Relaxed crystal structures

Bi2CuO4 (P4/ncc), relaxed in r2SCAN+U+rVV10:
{"group": "P4/ncc", "origin": 2, "cell": {"a": 8.45, "c": 5.79}, "sites": [["Bi", "8f", 0.0834, 0.9166, 0.25], ["Cu", "4c", 0.25, 0.25, 0.0772], ["O", "16g", 0.0474, 0.1443, 0.0917]]}

BiCuO2 (P21/m), relaxed in r2SCAN+U+rVV10:
{"group": "P2_1/m", "cell": {"a": 6.045, "b": 3.552, "c": 6.622, "beta": 117.5}, "sites": [["Bi", "2e", 0.0849, 0.25, 0.2713], ["Cu", "2e", 0.5333, 0.75, 0.1581], ["O", "2e", 0.1994, 0.75, 0.0778], ["O", "2e", 0.8766, 0.75, 0.3046]]}

Bi2CuO4 (P-1), relaxed in r2SCAN+U+rVV10:
{"group": "P-1", "cell": {"a": 5.228, "b": 3.493, "c": 6.412, "alpha": 88.4, "beta": 118.08, "gamma": 81.34}, "sites": [["Bi", "2i", 0.1165, 0.2427, 0.2856], ["Cu", "1d", 0.5, 0, 0], ["O", "2i", 0.2492, 0.701, 0.0663], ["O", "2i", 0.8559, 0.7998, 0.3006]]}

BiCuO2 (P2/c), relaxed in r2SCAN+U+rVV10:
{"group": "P2/c", "cell": {"a": 5.953, "b": 4.089, "c": 5.885, "beta": 96.41}, "sites": [["Bi", "2e", 0, 0.7662, 0.25], ["Cu", "2d", 0.5, 0, 0], ["O", "4g", 0.202, 0.1167, 0.4473]]}

BiCuO2 (C2/c), relaxed in r2SCAN+U+rVV10:
{"group": "C2/c", "cell": {"a": 5.948, "b": 7.813, "c": 5.662, "beta": 92.62}, "sites": [["Bi", "4e", 0, 0.3693, 0.25], ["Cu", "4a", 0, 0, 0], ["O", "8f", 0.2042, 0.4456, 0.9329]]}

BiCu2O3 (P21/m), relaxed in r2SCAN+U+rVV10:
{"group": "P2_1/m", "cell": {"a": 3.464, "b": 6.557, "c": 7.351, "beta": 96.39}, "sites": [["Bi", "2e", 0.4662, 0.25, 0.3248], ["Cu", "2a", 0, 0, 0], ["Cu", "2e", 0.0811, 0.25, 0.7038], ["O", "2e", 0.3223, 0.25, 0.0359], ["O", "4f", 0.0628, 0.5263, 0.7376]]}

Bi6Cu5O12 (P-1), relaxed in r2SCAN+U+rVV10:
{"group": "P-1", "cell": {"a": 17.205, "b": 3.526, "c": 6.584, "alpha": 89.85, "beta": 117.38, "gamma": 86.81}, "sites": [["Bi", "2i", 0.0308, 0.2412, 0.273], ["Bi", "2i", 0.3824, 0.1189, 0.271], ["Bi", "2i", 0.3202, 0.6341, 0.7223], ["Cu", "1d", 0.5, 0, 0], ["Cu", "2i", 0.1882, 0.6957, 0.1578], ["Cu", "2i", 0.1639, 0.2045, 0.8438], ["O", "2i", 0.0705, 0.7306, 0.0772], ["O", "2i", 0.9567, 0.7612, 0.3057], ["O", "2i", 0.4253, 0.6538, 0.0649], ["O", "2i", 0.2813, 0.1688, 0.9265], ["O", "2i", 0.3096, 0.6546, 0.3081], ["O", "2i", 0.3978, 0.1161, 0.7055]]}

Bi6Cu5O12 (P-1), relaxed in PBEsol:
{"group": "P-1", "cell": {"a": 17.183, "b": 3.555, "c": 6.556, "alpha": 89.72, "beta": 116.95, "gamma": 87.04}, "sites": [["Bi", "2i", 0.03, 0.2417, 0.273], ["Bi", "2i", 0.3808, 0.1215, 0.2639], ["Bi", "2i", 0.3204, 0.6365, 0.7177], ["Cu", "1d", 0.5, 0, 0], ["Cu", "2i", 0.1875, 0.6983, 0.1601], ["Cu", "2i", 0.1637, 0.2069, 0.839], ["O", "2i", 0.0715, 0.7316, 0.0824], ["O", "2i", 0.9549, 0.7601, 0.3065], ["O", "2i", 0.4248, 0.6624, 0.066], ["O", "2i", 0.2791, 0.1697, 0.9175], ["O", "2i", 0.307, 0.6583, 0.3048], ["O", "2i", 0.3998, 0.1172, 0.7066]]}

Bi3CuO5 (P21/m), relaxed in r2SCAN+U+rVV10:
{"group": "P2_1/m", "cell": {"a": 13.153, "b": 3.82, "c": 6.697, "beta": 115.06}, "sites": [["Bi", "2e", 0.2466, 0.25, 0.2311], ["Bi", "2e", 0.2151, 0.75, 0.7355], ["Bi", "2e", 0.5149, 0.75, 0.2381], ["Cu", "2e", 0.013, 0.75, 0.1721], ["O", "2e", 0.3215, 0.75, 0.0845], ["O", "2e", 0.137, 0.25, 0.8955], ["O", "2e", 0.1661, 0.75, 0.2884], ["O", "2e", 0.2976, 0.25, 0.6921], ["O", "2e", 0.5358, 0.25, 0.1236]]}
